Relaxed structures: amorphous SiO2/HfO2 with an oxide layer of 75% Sn and 25% B

Each slab has the added oxide between SiO2 below and HfO2 above. Learned potentials melted, quenched and relaxed it. DFT then relaxed only its middle, for up to 12 steps.

A slab (B2Hf24O111Si24Sn6), relaxed in r2SCAN:
167
Lattice="10.5 0 0 0 10.5 0 0 0 29" pbc="T T F"
O 1.528 5.65 5.205
O 10.086 7.745 5.305
O 4.692 8.739 5.346
O 2.357 2.89 5.407
O 7.409 8.107 5.393
O 2.846 0.21 5.454
O 0.362 1.265 5.481
O 3.949 4.829 5.83
O 2.122 8.178 5.825
Si 0.961 7.053 5.887
O 8.904 10.155 5.874
Si 1.901 1.433 5.969
Si 2.369 4.428 5.96
Si 8.849 8.543 6.026
O 8.444 2.309 6.106
O 6.804 4.389 6.119
Si 3.306 9.261 6.053
Si 5.981 8.136 6.157
Si 9.491 1.085 6.326
Si 5.364 5.053 6.6
O 5.612 6.641 6.64
Si 8.04 3.655 6.929
O 9.398 4.539 7.181
O 1.598 4.3 7.416
O 0.579 6.617 7.404
O 6.166 9.104 7.464
O 1.927 1.31 7.601
O 8.875 8.168 7.6
O 3.611 9.394 7.652
O 9.86 1.13 7.913
Si 0.256 5.11 7.919
O 5.057 4.369 8.031
O 7.438 3.297 8.407
O 0.463 9.421 8.359
Si 4.966 9.235 8.543
Si 0.757 1.27 8.718
Si 9.587 8.719 8.96
Si 6.238 4.102 9.149
O 5.034 0.011 9.511
O 0.141 4.975 9.516
O 4.789 7.894 9.46
O 0.906 10.278 9.48
O 0.741 2.295 9.908
O 6.792 5.478 9.854
O 8.534 9.6 9.876
O 10.157 7.681 10.056
O 5.677 3.098 10.25
O 2.236 7.67 10.36
Si 3.795 7.687 10.736
Si 10.437 4.971 11.138
Si 4.944 10.307 11.12
Si 0.841 7.641 11.177
Si 7.506 5.966 11.255
O 7.788 7.572 11.34
Si 7.843 9.172 11.289
O 8.849 5.102 11.418
O 4.205 6.29 11.438
Si 0.606 2.163 11.533
O 6.406 9.8 11.514
O 3.922 9.119 11.556
O 4.595 1.258 11.729
Si 5.557 2.561 11.748
O 0.715 6.184 11.84
O 9.609 1.653 11.925
O 0.585 3.723 11.927
O 1.866 1.296 12.004
O 7.011 1.999 12.266
O 0.705 8.699 12.396
O 6.518 5.668 12.488
O 4.841 3.759 12.58
Si 4.919 5.417 12.629
O 8.537 9.976 12.627
Si 8.353 1.23 12.822
Sn 2.514 0.432 13.666
O 4.366 10.312 13.893
O 4.292 5.922 13.989
Sn 9.99 8.962 13.988
O 0.478 0.276 14.057
O 9.09 7.246 14.244
O 8.312 1.471 14.406
B 5.253 0.264 14.847
O 2.314 1.992 14.878
O 8.186 4.359 14.905
O 5.273 1.644 15.189
Sn 7.138 2.756 15.432
O 6.125 9.906 15.403
Sn 8.245 6.165 15.74
O 6.418 6.952 15.739
O 2.417 9.927 15.683
Hf 4.67 5.948 15.942
O 10.165 9.321 15.932
O 5.556 4.016 15.998
Sn 0.864 0.698 16.074
O 2.89 4.659 16.06
Sn 0.999 5.5 16.195
Hf 3.592 2.791 16.251
O 4.37 7.73 16.908
Hf 6.331 8.777 17.052
O 1.661 7.165 17.244
O 8.332 7.728 17.211
O 9.976 1.03 17.437
O 2.025 1.877 17.402
O 7.445 2.446 17.36
Hf 2.939 9.055 17.494
O 7.852 5.252 17.65
O 4.681 10.096 17.841
O 7.761 10.126 17.831
O 4.754 5.371 17.918
Hf 9.621 9.302 17.88
O 4.516 2.619 18.026
O 1.155 9.825 18.136
Hf 6.22 3.954 18.247
O 0.779 4.824 18.172
O 6.326 7.758 18.922
B 10.367 4.212 19.028
Hf 0.981 1.194 19.142
Hf 7.982 1.258 19.115
O 10.222 2.897 19.248
Hf 8.071 6.623 19.159
O 9.921 7.721 19.205
Hf 4.759 1.089 19.308
Hf 1.312 6.689 19.258
O 2.957 7.996 19.313
Hf 4.567 6.71 19.358
O 6.461 2.565 19.648
O 9.726 0.145 19.728
O 6.426 0.094 19.834
O 2.861 0.509 19.752
O 9.71 5.193 19.772
O 6.415 5.354 19.81
O 2.863 5.489 19.82
O 1.107 1.323 21.417
O 4.608 1.322 21.419
O 8.111 1.324 21.419
O 1.111 6.571 21.417
O 4.609 6.572 21.414
O 8.109 6.574 21.416
O 1.113 4.046 21.613
O 4.611 4.045 21.614
O 8.111 4.047 21.612
O 1.115 9.297 21.615
O 4.612 9.295 21.615
O 8.111 9.297 21.613
Hf 2.862 5.16 21.901
Hf 6.361 5.161 21.9
Hf 9.862 5.16 21.899
Hf 2.864 10.41 21.904
Hf 6.362 10.411 21.904
Hf 9.863 10.41 21.902
Hf 1.112 2.574 23.002
Hf 4.612 2.575 23.003
Hf 8.112 2.575 23.002
Hf 1.113 7.824 23.001
Hf 4.611 7.823 23.001
Hf 8.11 7.824 23.001
O 2.859 1.282 23.374
O 6.361 1.282 23.374
O 9.862 1.278 23.374
O 2.862 3.723 23.431
O 6.362 3.722 23.428
O 9.862 3.72 23.424
O 2.863 6.532 23.371
O 6.36 6.531 23.371
O 9.86 6.528 23.371
O 2.862 8.972 23.433
O 6.361 8.972 23.429
O 9.862 8.969 23.425

A slab (B2Hf24O111Si24Sn6), relaxed in r2SCAN:
167
Lattice="10.5 0 0 0 10.5 0 0 0 29" pbc="T T F"
O 2.196 9.582 5.121
O 3.457 1.497 5.26
O 4.907 9.695 5.279
O 2.229 6.995 5.405
O 3.56 4.339 5.503
O 10.252 8.343 5.636
Si 3.481 10.419 5.691
Si 1.383 8.343 5.839
O 7.583 8.795 5.891
Si 3.714 2.834 6.19
Si 2.72 5.62 6.169
O 10.402 2.577 6.4
Si 6.082 9.27 6.355
O 9.355 0.16 6.476
O 1.267 4.969 6.49
Si 9.071 9.065 6.547
O 5.261 2.635 6.71
O 6.335 0.138 7.171
Si 0.986 3.529 7.164
O 5.471 8.047 7.219
Si 9.438 1.567 7.256
O 2.467 2.821 7.287
O 3.37 10.364 7.331
O 7.912 2.169 7.409
O 3.667 6.087 7.416
O 1.453 8.596 7.445
Si 6.341 1.71 7.526
O 9.073 8.654 8.135
Si 4.519 7.212 8.228
Si 2.511 9.425 8.349
O 0.241 3.894 8.538
O 10.253 1.353 8.65
O 9.43 6.233 8.876
O 3.45 8.221 8.939
O 5.972 2.139 9.084
O 5.385 6.357 9.22
Si 8.973 7.655 9.374
Si 0.033 5.173 9.518
O 2.08 10.318 9.634
O 1.49 5.855 9.714
O 7.515 7.483 10.052
O 3.537 4.733 10.247
O 6.993 4.68 10.233
Si 10.062 1.369 10.262
O 3.611 1.957 10.283
Sn 4.969 3.349 10.287
Si 6.509 6.259 10.333
O 8.739 2.248 10.432
B 2.616 5.688 10.488
O 9.987 8.043 10.541
Si 2.387 1.052 10.695
O 0.997 1.894 10.823
O 10.03 4.717 10.988
O 9.819 0.007 11.14
O 2.756 6.612 11.539
Sn 8.426 3.758 11.586
O 5.808 6.407 11.797
Si 10.031 9.05 11.775
O 2.728 0.472 12.188
O 5.534 3.726 12.224
O 1.022 8.748 12.382
Si 1.793 7.347 12.609
Si 6.175 5.15 12.771
O 8.836 8.695 12.835
O 7.768 5.057 12.902
O 5.206 0.984 12.954
O 8.33 2.376 13.107
O 0.614 6.32 13.062
Si 3.672 0.834 13.436
O 1.876 4.337 13.464
B 0.693 5.054 13.492
Sn 6.821 1.503 13.876
O 2.815 7.627 13.885
O 3.23 2.222 14.186
O 10.153 4.493 14.154
O 5.682 5.56 14.268
Si 8.421 9.032 14.367
O 7.256 10.161 14.511
O 3.523 10.219 14.582
Si 2.481 3.504 14.738
Sn 3.965 6.298 14.723
O 9.799 9.75 14.887
O 6.128 2.875 15.253
O 8.167 7.758 15.376
O 3.397 4.603 15.491
O 9.137 1.737 15.838
O 1.348 3.06 15.881
Hf 9.871 3.733 15.881
Si 9.983 0.323 16.023
Hf 2.66 9.154 15.967
O 8.027 4.667 16.112
O 4.342 7.676 16.08
O 1.302 7.756 16.085
O 1.088 0.385 16.282
Si 6.531 4.03 16.287
O 5.876 5.297 17.123
Hf 8.223 6.738 17.078
O 10.316 5.292 17.239
O 3.285 0.437 17.537
O 9.373 10.419 17.499
O 6.619 3.036 17.708
O 6.469 0.482 17.806
Hf 1.588 1.807 17.788
O 10.055 2.729 17.907
O 3.297 2.949 17.862
O 2.987 5.859 17.865
Hf 1.192 6.951 17.905
O 6.616 7.819 17.877
O 9.744 7.78 17.91
O 2.905 8.399 17.914
Sn 4.71 6.964 17.989
Sn 4.839 1.613 18.242
Hf 8.233 1.561 18.183
O 8.22 5.429 18.908
O 1.169 0.258 19.105
Hf 10.014 4.325 19.224
Hf 2.99 4.424 19.315
Hf 6.522 4.416 19.345
Hf 9.875 9.347 19.27
Hf 6.542 9.421 19.307
Hf 2.936 9.717 19.365
O 1.146 5.469 19.5
O 4.86 5.533 19.523
O 8.261 0.256 19.645
O 1.389 2.969 19.639
O 4.733 0.207 19.681
O 1.163 8.231 19.706
O 4.763 8.215 19.683
O 4.918 2.975 19.772
O 8.23 2.975 19.752
O 8.209 8.284 19.855
O 3.009 4.117 21.418
O 6.511 4.119 21.417
O 10.009 4.118 21.417
O 3.006 9.365 21.398
O 6.508 9.366 21.401
O 10.009 9.366 21.399
O 3.014 1.593 21.607
O 6.513 1.595 21.609
O 10.011 1.595 21.608
O 3.011 6.841 21.601
O 6.51 6.84 21.6
O 10.01 6.84 21.6
Hf 1.262 2.709 21.903
Hf 4.762 2.709 21.904
Hf 8.261 2.711 21.903
Hf 1.26 7.958 21.883
Hf 4.761 7.957 21.883
Hf 8.261 7.956 21.883
Hf 3.012 0.119 22.986
Hf 6.512 0.12 22.988
Hf 10.011 0.12 22.986
Hf 3.01 5.377 22.997
Hf 6.51 5.377 22.998
Hf 10.01 5.376 22.996
O 1.262 1.27 23.423
O 4.763 1.27 23.425
O 8.262 1.269 23.425
O 1.258 4.085 23.372
O 4.76 4.085 23.372
O 8.259 4.085 23.372
O 1.259 6.526 23.416
O 4.76 6.527 23.419
O 8.26 6.526 23.418
O 1.262 9.332 23.352
O 4.759 9.331 23.35
O 8.263 9.33 23.351

A slab (B2Hf24O111Si24Sn6), relaxed in r2SCAN:
167
Lattice="10.5 0 0 0 10.5 0 0 0 29" pbc="T T F"
O 2.8 1.732 5.138
O 3.78 4.45 5.232
O 2.109 9.531 5.371
O 5.702 6.305 5.487
O 2.849 6.98 5.564
Si 3.501 2.99 5.921
Si 4.111 5.93 5.883
O 8.087 7.658 5.957
Si 2.239 0.499 6.069
Si 1.842 8.138 6.213
O 0.204 7.961 6.269
O 4.866 2.257 6.411
O 8.111 5.045 6.359
Si 7.133 6.383 6.359
O 0.777 1.049 6.496
O 9.102 10.183 6.474
Si 9.228 8.556 6.727
O 8.94 2.442 6.784
Si 9.775 1.052 7.083
O 2.535 3.349 7.186
O 3.264 0.193 7.351
Si 8.142 3.76 7.385
O 4.159 5.885 7.506
O 6.579 3.515 7.663
O 2.259 8.384 7.782
Si 5.511 2.351 7.885
O 6.653 6.576 7.901
O 4.837 8.443 7.915
Si 3.508 9.333 8.245
Si 5.133 6.892 8.35
O 8.918 8.432 8.317
O 6.283 1.079 8.531
O 9.939 0.973 8.703
Si 2.794 3.078 8.755
O 8.663 4.085 8.896
O 4.367 2.756 8.954
O 1.898 1.779 9.225
Si 0.643 0.947 9.743
O 2.297 4.23 9.761
Si 8.316 8.345 9.783
O 7.051 9.364 9.79
O 3.68 9.635 9.814
Si 6.719 0.444 9.947
O 5.008 6.463 9.903
O 8.053 6.782 10.048
O 1.083 9.925 10.074
Si 8.324 5.167 10.16
O 7.941 1.353 10.485
O 6.861 4.679 10.742
O 9.309 8.957 10.896
O 5.512 0.577 10.995
O 9.682 5.197 11.091
Si 5.439 5.431 11.11
O 0.857 7.443 11.136
O 10.484 1.477 11.182
Si 0.392 8.992 11.235
Si 4.406 9.921 11.245
Si 2.614 4.119 11.376
O 4.208 4.435 11.447
Si 8.915 1.448 11.74
Si 0.301 6.095 11.906
O 5.149 8.635 11.862
O 2.363 2.643 11.954
O 1.634 5.187 12.116
O 3.406 10.401 12.37
O 5.623 6.215 12.501
O 8.758 2.805 12.579
O 0.669 9.79 12.634
O 8.561 0.221 12.733
Sn 1.86 0.937 12.786
Si 5.503 7.693 13.115
O 10.103 6.667 13.273
O 6.918 8 13.831
Si 8.875 3.227 14.131
O 4.435 7.82 14.342
O 2.066 7.986 14.35
O 10.242 4 14.43
Sn 8.722 0.06 14.636
O 1.988 1.435 14.627
O 7.506 3.957 14.573
Sn 0.255 7.452 14.933
B 3.228 7.686 15.011
O 9.035 1.913 15.157
O 10.387 9.651 15.414
O 7.286 9.933 15.693
Hf 7.09 7.929 15.805
O 0.999 5.977 16.046
O 6.064 6.173 16.233
O 9.015 7.445 16.156
Hf 0.369 3.994 16.321
O 3.252 7.337 16.324
Sn 2.93 1.459 16.372
O 4.833 2.173 16.414
Hf 7.048 4.465 16.39
B 0.406 10.169 16.643
O 2.137 3.227 16.702
O 8.927 4.868 16.77
O 1.687 10.414 16.827
O 6.442 8.313 17.739
O 10.02 10.302 17.731
O 7.216 2.93 17.819
Hf 2.171 6.452 17.779
O 10.309 2.625 17.851
O 3.905 0.332 18.019
Sn 5.558 1.475 18.137
O 3.815 5.234 18.066
O 7.221 0.361 18.194
O 0.482 5.094 18.198
Hf 9.3 6.38 18.238
Sn 8.847 1.47 18.445
O 7.169 5.641 18.378
O 0.557 7.672 18.39
Hf 5.293 6.724 18.476
O 3.381 7.746 18.794
O 8.765 8.056 19.393
O 5.327 2.908 19.519
Hf 7.094 9.232 19.543
Hf 0.053 9.264 19.549
Hf 3.766 9.495 19.608
O 2.032 2.771 19.692
Hf 0.314 3.75 19.694
Hf 3.555 4.029 19.692
Hf 7.171 4.092 19.673
O 8.838 2.809 19.955
O 9.071 5.325 20.015
O 5.509 8.088 19.998
O 1.866 10.102 20.009
O 5.481 0.149 20.07
O 9.009 0.079 20.058
O 2 5.362 20.12
O 5.414 5.365 20.129
O 0.2 4.17 21.742
O 3.701 4.169 21.738
O 7.201 4.168 21.74
O 0.199 9.419 21.738
O 3.701 9.417 21.739
O 7.2 9.418 21.739
O 0.2 1.446 21.936
O 3.701 1.445 21.934
O 7.201 1.446 21.936
O 0.202 6.697 21.932
O 3.701 6.695 21.936
O 7.202 6.695 21.936
Hf 1.95 0.333 22.221
Hf 5.451 0.332 22.223
Hf 8.95 0.334 22.223
Hf 1.95 5.583 22.224
Hf 5.451 5.583 22.224
Hf 8.951 5.582 22.223
Hf 0.201 2.919 23.324
Hf 3.701 2.918 23.322
Hf 7.201 2.92 23.324
Hf 0.201 8.168 23.322
Hf 3.701 8.169 23.323
Hf 7.202 8.167 23.323
O 1.95 1.772 23.746
O 5.451 1.772 23.748
O 8.951 1.774 23.748
O 1.954 4.213 23.696
O 5.447 4.213 23.697
O 8.948 4.215 23.698
O 1.95 7.022 23.748
O 5.452 7.022 23.748
O 8.953 7.022 23.748
O 1.949 9.463 23.694
O 5.45 9.463 23.696
O 8.949 9.463 23.696

A slab (B2Hf24O111Si24Sn6), relaxed in r2SCAN:
167
Lattice="10.5 0 0 0 10.5 0 0 0 29" pbc="T T F"
O 2.996 5.014 5
O 5.246 6.572 5.341
O 5.366 3.873 5.401
Si 4.455 5.193 5.703
O 7.318 8.254 5.936
O 0.257 4.085 5.965
O 7.016 1.911 6.14
Si 1.819 4.564 6.068
O 10.146 8.079 6.29
Si 5.887 7.631 6.426
O 3.101 0.407 6.521
O 2.465 3.141 6.589
Si 5.922 2.995 6.661
O 1.563 6.036 6.731
O 4.772 8.794 6.679
Si 8.675 8.676 6.774
O 8.685 10.321 6.822
O 2.119 8.527 7.108
Si 8.118 1.306 7.174
Si 0.922 7.451 7.17
Si 3.167 1.871 7.269
O 9.255 2.443 7.285
Si 3.418 9.474 7.254
O 4.739 2.2 7.418
Si 10.026 3.853 7.418
O 4.248 5.209 7.361
O 6.521 4.073 7.752
O 9.201 5.213 7.819
O 6.17 6.789 7.799
O 8.483 7.932 8.199
Si 5.619 5.339 8.271
O 7.323 1.287 8.589
O 0.644 3.569 8.572
O 2.486 1.594 8.725
Si 9.276 6.598 8.717
O 0.328 7.123 8.664
O 3.622 9.763 8.857
Si 2.688 0.315 9.72
O 5.229 5.275 9.78
O 1.383 9.884 9.979
Si 7.274 1.032 10.218
Si 1.006 3.475 10.155
O 8.783 6.485 10.242
Sn 1.943 7.963 10.431
O 2.558 3.832 10.505
O 6.619 10.05 10.48
O 8.784 1.01 10.772
O 0.682 2.002 10.784
O 0.136 4.592 10.941
O 3.574 0.675 11.004
O 6.522 2.238 11.046
O 5.682 7.455 11.099
Si 5.34 5.892 11.26
O 10.458 8.087 11.57
Si 6.392 8.86 11.582
Si 9.025 7.194 11.695
Si 9.988 1.447 11.756
O 3.871 5.67 11.924
Si 3.187 4.172 11.963
O 6.387 4.853 11.955
O 7.878 8.302 12.012
Si 6.031 3.262 12.228
O 4.401 3.148 12.291
O 2.17 9.004 12.464
O 10.396 0.094 12.567
Si 0.555 9.153 12.745
O 5.396 9.469 12.71
O 9.579 2.624 12.788
O 9.22 6.091 12.842
Sn 3.64 10.442 12.815
Sn 10.35 4.437 12.905
O 2.006 4.176 13.102
O 2.265 1.151 13.537
O 6.585 2.993 13.7
O 0.204 8.425 14.113
O 7.575 1.069 14.509
O 4.413 0.324 14.802
B 6.919 2.249 14.8
O 0.129 4.636 14.888
O 2.603 6.275 14.941
O 8.125 8.308 14.911
O 3.833 8.615 15.213
Sn 2.149 4.402 15.287
Si 9.691 8.143 15.337
B 4.73 9.615 15.406
Sn 2.624 1.35 15.486
O 3.617 3.082 15.486
Sn 7.788 10.1 15.736
O 1.014 2.714 15.866
Si 3.428 7.214 15.957
O 1.798 10.127 16.008
O 6.64 2.683 16.066
O 4.868 6.52 16.226
O 10.176 6.855 16.162
O 5.856 9.534 16.184
O 9.724 9.531 16.275
O 2.437 7.448 17.279
O 1.939 4.685 17.464
O 7.658 0.294 17.598
O 2.287 1.421 17.615
Hf 0.757 10.078 17.661
O 10.122 1.228 17.878
Hf 5.893 3.021 17.864
O 4.585 4.56 17.877
O 9.952 4.55 17.903
Hf 0.594 6.323 17.894
O 4.996 1.134 18.007
Hf 0.728 2.933 18.012
Hf 5.698 6.427 17.984
O 4.667 8.262 18.146
O 7.08 4.971 18.21
O 7.22 7.861 18.253
O 0.048 8.227 18.34
Hf 5.983 9.781 18.406
O 2.185 9.854 19.148
O 7.4 2.683 19.164
Hf 8.619 1.049 19.331
Hf 3.427 1.198 19.348
Hf 8.601 4.455 19.369
Hf 3.224 4.639 19.352
Hf 3.119 8.079 19.358
Hf 8.789 8.312 19.423
O 2.06 2.957 19.538
O 1.969 6.342 19.549
O 9.516 6.352 19.732
O 9.861 2.847 19.831
O 4.603 2.927 19.827
O 4.613 6.337 19.796
O 7.378 9.917 19.862
O 4.583 9.99 19.927
O 9.924 10.012 19.861
O 3.422 1.165 21.501
O 8.673 1.165 21.49
O 3.423 4.643 21.499
O 8.674 4.642 21.491
O 3.436 8.153 21.496
O 8.687 8.153 21.486
O 0.703 1.155 21.696
O 5.951 1.155 21.695
O 0.703 4.648 21.697
O 5.952 4.648 21.695
O 0.714 8.152 21.687
O 5.962 8.152 21.684
Hf 4.835 2.902 21.987
Hf 10.087 2.901 21.98
Hf 4.847 6.401 21.978
Hf 10.099 6.4 21.973
Hf 4.846 9.903 21.98
Hf 10.099 9.902 21.971
Hf 2.177 1.153 23.087
Hf 7.43 1.154 23.079
Hf 2.178 4.648 23.086
Hf 7.43 4.648 23.079
Hf 2.185 8.15 23.08
Hf 7.436 8.151 23.072
O 8.731 6.4 23.442
O 8.732 9.905 23.441
O 1.029 2.901 23.51
O 3.473 2.904 23.468
O 6.282 2.903 23.508
O 8.723 2.903 23.459
O 1.04 6.404 23.504
O 3.481 6.401 23.45
O 6.291 6.406 23.5
O 1.039 9.898 23.503
O 3.481 9.904 23.452
O 6.293 9.899 23.502

A slab (B2Hf24O111Si24Sn6), relaxed in r2SCAN:
167
Lattice="10.5 0 0 0 10.5 0 0 0 29" pbc="T T F"
O 10.183 8.895 5.087
O 0.717 1.18 5.311
O 10.373 3.712 5.436
O 9.416 6.224 5.359
O 7.665 4.291 5.708
O 4.187 0.811 5.805
Si 0.645 10.102 5.782
O 5.076 3.48 5.85
Si 9.2 7.764 5.853
O 7.568 8.087 5.907
O 2.205 9.547 5.938
O 2.51 2.918 5.987
Si 9.216 4.729 6.012
Si 0.905 2.618 6.113
O 4.89 8.663 6.26
Si 3.995 2.358 6.379
O 5.842 6.102 6.418
Si 6.223 4.49 6.456
Si 3.746 9.859 6.479
Si 6.169 7.696 6.716
O 10.27 10.38 7.116
O 9.73 7.758 7.388
O 9.373 4.705 7.642
O 0.59 2.769 7.733
O 4.166 2.169 7.999
O 6.368 3.982 7.984
Si 9.988 9.17 8.13
O 3.679 10.112 8.099
O 6.127 0.39 8.281
O 6.428 7.874 8.339
Si 10.389 3.931 8.655
O 0.977 9.071 8.75
Si 4.596 0.791 8.762
O 8.571 9.499 8.807
Si 7.437 0.086 9.226
O 8.212 1.483 9.289
O 1.074 4.895 9.275
Si 6.824 4.765 9.383
O 8.046 5.883 9.621
Si 5.465 7.295 9.584
O 5.536 5.673 9.653
O 3.845 7.454 9.751
O 9.693 3.372 9.96
O 10.273 7.413 10.156
O 4.159 0.736 10.305
Si 8.396 2.583 10.441
O 7.098 3.566 10.424
Si 0.747 8.702 10.353
B 1.738 4.703 10.462
O 6.914 10.181 10.698
Si 8.972 6.63 10.751
O 5.981 7.941 10.913
O 1.901 3.413 10.959
O 2.338 5.755 11.14
Si 3.11 7.172 11.187
O 2.049 8.398 11.232
O 0.149 10.009 11.202
O 8.344 7.839 11.616
O 9.468 5.429 11.707
Si 7.103 8.85 11.689
Si 4.15 0.711 11.915
O 8.644 1.966 11.893
O 2.601 1.193 12.418
O 5.232 1.755 12.391
O 3.894 7.253 12.626
O 4.246 9.788 12.64
Sn 1.822 3.021 12.839
O 7.949 10.064 12.771
Sn 0.899 0.004 12.941
Sn 7.082 1.624 13.068
Si 10.098 5.561 13.194
O 6.286 8.4 13.223
O 0.24 7.025 13.263
O 6.983 3.558 13.488
O 0.657 4.38 13.522
Si 4.622 8.435 13.492
O 0.641 1.683 14.068
O 8.966 5.239 14.245
O 1.633 9.365 14.274
Sn 7.622 9.249 14.558
O 6.583 0.607 14.721
Si 7.822 4.2 14.712
Sn 0.663 7.788 15.036
O 4.461 8.439 15.078
O 9.145 8.2 15.181
O 9.171 0.334 15.331
O 3.494 4.571 15.422
O 8.456 2.906 15.549
O 6.9 5.171 15.643
O 1.386 6.136 15.622
Hf 10.164 1.908 16.054
Si 2.147 4.898 16.239
O 5.541 2.883 16.333
O 1.106 3.585 16.416
O 7.084 8.831 16.394
Hf 6.663 1.375 16.629
Hf 5.225 4.795 16.555
O 0.591 8.634 16.832
Sn 5.105 8.584 17.104
Hf 9.076 9.337 17.072
O 5.394 0.06 17.431
O 5.37 6.638 17.459
O 0.069 0.462 17.552
O 8.05 0.458 17.815
O 2.413 5.195 17.863
O 2.741 0.664 17.957
O 9.587 2.757 17.955
O 9.88 5.736 18.021
O 3.284 8.247 18.114
Hf 1.662 9.582 18.288
Hf 0.515 4.184 18.389
O 5.981 4.455 18.494
O 6.348 2.12 18.78
O 8.963 8.468 18.808
B 5.517 3.208 18.906
O 6.09 8.519 19.062
O 4.222 3.074 19.288
Hf 6.297 0.072 19.42
Hf 9.83 1.256 19.412
Hf 2.642 6.639 19.437
Hf 6.198 6.506 19.452
Hf 2.889 1.654 19.62
O 1.099 2.664 19.648
Hf 9.807 6.886 19.604
O 1.151 7.977 19.55
O 0.991 0.134 19.988
O 1.01 5.46 20.048
O 8.008 5.889 20.046
O 4.441 0.291 20.121
O 4.414 5.928 20.087
O 8.145 0.357 20.191
O 2.756 1.538 21.716
O 6.256 1.535 21.716
O 9.762 1.54 21.718
O 2.755 6.787 21.714
O 6.259 6.784 21.712
O 9.767 6.79 21.715
O 2.753 4.26 21.913
O 6.255 4.258 21.909
O 9.757 4.26 21.909
O 2.757 9.51 21.916
O 6.256 9.508 21.91
O 9.758 9.51 21.914
Hf 1.008 0.125 22.202
Hf 4.506 0.124 22.201
Hf 8.006 0.122 22.201
Hf 1.005 5.377 22.198
Hf 4.504 5.372 22.195
Hf 8.005 5.372 22.197
Hf 2.752 2.787 23.301
Hf 6.253 2.786 23.301
Hf 9.756 2.789 23.301
Hf 2.757 8.036 23.301
Hf 6.256 8.034 23.299
Hf 9.759 8.038 23.303
O 1.006 1.496 23.674
O 4.504 1.491 23.674
O 8.002 1.491 23.672
O 1.002 3.938 23.728
O 4.505 3.932 23.722
O 8.004 3.933 23.724
O 1.006 6.744 23.675
O 4.508 6.739 23.668
O 8.007 6.741 23.668
O 1.008 9.186 23.731
O 4.508 9.181 23.726
O 8.005 9.182 23.727
